Relaxed structures: BiBrTe on GaS

In the stack, the two sheets are strained by up to about 3% to share a cell.

The stack (Bi3Br3Ga8S8Te3), relaxed in r2SCAN+rVV10:
25
Lattice="7.2824 0 0 -3.6412 6.3067 0 0 0 25.8251" pbc="T T F"
S 0.001 2.102 7.033
S 3.641 2.102 7.031
S -1.821 5.255 7.032
S 1.82 5.256 7.033
Ga 3.64 0.001 8.079
Ga -1.821 3.153 8.079
Ga 1.822 3.154 8.078
Ga -3.641 6.306 8.078
Ga 3.638 0.002 10.52
Ga 1.825 3.154 10.518
Ga 5.46 3.153 10.519
Ga 3.642 6.304 10.517
S 0.007 2.101 11.558
S 3.643 2.103 11.576
S -1.824 5.251 11.57
S 1.815 5.26 11.565
Te 2.741 0.174 15.202
Te -0.913 2.274 15.21
Te 2.743 4.368 15.204
Bi 0.31 0.169 16.996
Bi 3.951 2.272 16.995
Bi 0.31 4.376 16.995
Br 5.169 0.166 18.86
Br 1.518 2.272 18.86
Br -2.115 4.378 18.859
